Relaxed crystal structures

PbMg7Ni16O32 (C2), relaxed in r2SCAN+U:
{"group": "C2", "cell": {"a": 19.426, "b": 8.051, "c": 7.988, "beta": 114.03}, "sites": [["Pb", "2a", 0, 0, 0], ["Mg", "2b", 0, 0.4994, 0.5], ["Mg", "4c", 0.1252, 0.2411, 0.8749], ["Mg", "4c", 0.126, 0.7388, 0.3785], ["Mg", "4c", 0.2486, 0.9946, 0.7486], ["Ni", "4c", 0.0615, 0.8635, 0.6845], ["Ni", "4c", 0.0628, 0.1194, 0.4447], ["Ni", "4c", 0.0634, 0.6139, 0.9379], ["Ni", "4c", 0.0638, 0.376, 0.1885], ["Ni", "4c", 0.1866, 0.3698, 0.5613], ["Ni", "4c", 0.1877, 0.6175, 0.8134], ["Ni", "4c", 0.1899, 0.1196, 0.315], ["Ni", "4c", 0.1903, 0.8672, 0.0658], ["O", "4c", 0.0546, 0.0956, 0.686], ["O", "4c", 0.0562, 0.868, 0.4436], ["O", "4c", 0.0567, 0.3794, 0.9448], ["O", "4c", 0.0565, 0.6096, 0.1667], ["O", "4c", 0.0688, 0.3705, 0.4267], ["O", "4c", 0.07, 0.6293, 0.7085], ["O", "4c", 0.072, 0.8487, 0.9334], ["O", "4c", 0.0746, 0.1415, 0.2073], ["O", "4c", 0.1818, 0.135, 0.5448], ["O", "4c", 0.1829, 0.631, 0.0462], ["O", "4c", 0.1828, 0.8531, 0.8217], ["O", "4c", 0.1836, 0.3569, 0.3206], ["O", "4c", 0.1922, 0.3816, 0.8046], ["O", "4c", 0.1926, 0.882, 0.3052], ["O", "4c", 0.1941, 0.1036, 0.0812], ["O", "4c", 0.1943, 0.604, 0.5826]]}

Mg7Ni16SnO32 (I-42m), relaxed in r2SCAN+U:
{"group": "I-42m", "cell": {"a": 8.027, "c": 17.603}, "sites": [["Mg", "2a", 0, 0, 0], ["Mg", "4d", 0, 0.5, 0.25], ["Mg", "8i", 0.2495, 0.2495, 0.1256], ["Ni", "8i", 0.1248, 0.1248, 0.3103], ["Ni", "8i", 0.1251, 0.1251, 0.8132], ["Ni", "16j", 0.1221, 0.3746, 0.9377], ["Sn", "2b", 0, 0, 0.5], ["O", "8i", 0.1114, 0.1114, 0.1925], ["O", "8i", 0.1122, 0.1122, 0.6943], ["O", "8i", 0.1338, 0.1338, 0.4301], ["O", "8i", 0.137, 0.137, 0.9316], ["O", "16j", 0.1126, 0.3819, 0.556], ["O", "16j", 0.1379, 0.3613, 0.3181]]}

SrMg7Ni16O32 (I-42m), relaxed in r2SCAN+U:
{"group": "I-42m", "cell": {"a": 7.984, "c": 17.989}, "sites": [["Sr", "2a", 0, 0, 0], ["Mg", "2b", 0, 0, 0.5], ["Mg", "4d", 0, 0.5, 0.25], ["Mg", "8i", 0.2484, 0.2484, 0.3742], ["Ni", "8i", 0.1235, 0.1235, 0.6891], ["Ni", "8i", 0.1277, 0.1277, 0.1891], ["Ni", "16j", 0.1177, 0.3701, 0.5651], ["O", "8i", 0.1111, 0.1111, 0.8083], ["O", "8i", 0.1125, 0.1125, 0.3054], ["O", "8i", 0.1313, 0.1313, 0.571], ["O", "8i", 0.1545, 0.1545, 0.0781], ["O", "16j", 0.1103, 0.3826, 0.9434], ["O", "16j", 0.1337, 0.359, 0.6842]]}

CaMg7Ni16O32 (I-42m), relaxed in r2SCAN+U:
{"group": "I-42m", "cell": {"a": 7.963, "c": 17.898}, "sites": [["Ca", "2a", 0, 0, 0], ["Mg", "2b", 0, 0, 0.5], ["Mg", "4d", 0, 0.5, 0.25], ["Mg", "8i", 0.2488, 0.2488, 0.3744], ["Ni", "8i", 0.1241, 0.1241, 0.6885], ["Ni", "8i", 0.1267, 0.1267, 0.1885], ["Ni", "16j", 0.1204, 0.3718, 0.5641], ["O", "8i", 0.1117, 0.1117, 0.8077], ["O", "8i", 0.1126, 0.1126, 0.3058], ["O", "8i", 0.1335, 0.1335, 0.5701], ["O", "8i", 0.1484, 0.1484, 0.0747], ["O", "16j", 0.1112, 0.3842, 0.9435], ["O", "16j", 0.135, 0.3604, 0.6832]]}

YMg7Ni16O32 (I-42m), relaxed in r2SCAN+U:
{"group": "I-42m", "cell": {"a": 7.984, "c": 17.879}, "sites": [["Y", "2a", 0, 0, 0], ["Mg", "2b", 0, 0, 0.5], ["Mg", "4d", 0, 0.5, 0.25], ["Mg", "8i", 0.2477, 0.2477, 0.3738], ["Ni", "8i", 0.1243, 0.1243, 0.6884], ["Ni", "8i", 0.1265, 0.1265, 0.189], ["Ni", "16j", 0.1198, 0.3722, 0.564], ["O", "8i", 0.1121, 0.1121, 0.3055], ["O", "8i", 0.112, 0.112, 0.8075], ["O", "8i", 0.1332, 0.1332, 0.5703], ["O", "8i", 0.1449, 0.1449, 0.074], ["O", "16j", 0.1118, 0.382, 0.9438], ["O", "16j", 0.1355, 0.3607, 0.683]]}

Mg7ZnNi16O32 (I-42m), relaxed in r2SCAN+U:
{"group": "I-42m", "cell": {"a": 7.934, "c": 17.709}, "sites": [["Mg", "2a", 0, 0, 0], ["Mg", "4d", 0, 0.5, 0.25], ["Mg", "8i", 0.249, 0.249, 0.3753], ["Zn", "2b", 0, 0, 0.5], ["Ni", "8i", 0.1251, 0.1251, 0.1871], ["Ni", "8i", 0.1248, 0.1248, 0.6879], ["Ni", "16j", 0.1245, 0.3747, 0.5623], ["O", "8i", 0.1126, 0.1126, 0.3063], ["O", "8i", 0.1127, 0.1127, 0.8072], ["O", "8i", 0.1365, 0.1365, 0.5683], ["O", "8i", 0.138, 0.138, 0.068], ["O", "16j", 0.1122, 0.3873, 0.9433], ["O", "16j", 0.1372, 0.3623, 0.6816]]}

Mg7Ni16GaO32 (I-42m), relaxed in r2SCAN+U:
{"group": "I-42m", "cell": {"a": 7.967, "c": 17.587}, "sites": [["Mg", "2a", 0, 0, 0], ["Mg", "4d", 0, 0.5, 0.25], ["Mg", "8i", 0.2492, 0.2492, 0.375], ["Ni", "8i", 0.124, 0.124, 0.6884], ["Ni", "8i", 0.1256, 0.1256, 0.1865], ["Ni", "16j", 0.1234, 0.3739, 0.5616], ["Ga", "2b", 0, 0, 0.5], ["O", "8i", 0.1121, 0.1121, 0.8077], ["O", "8i", 0.1128, 0.1128, 0.3055], ["O", "8i", 0.1295, 0.1295, 0.5657], ["O", "8i", 0.1394, 0.1394, 0.0673], ["O", "16j", 0.1131, 0.3864, 0.4434], ["O", "16j", 0.1364, 0.3606, 0.6811]]}

SrO (F-43m), relaxed in r2SCAN+U:
{"group": "F-43m", "cell": {"a": 5.585}, "sites": [["Sr", "4a", 0, 0, 0], ["O", "4c", 0.25, 0.25, 0.25]]}
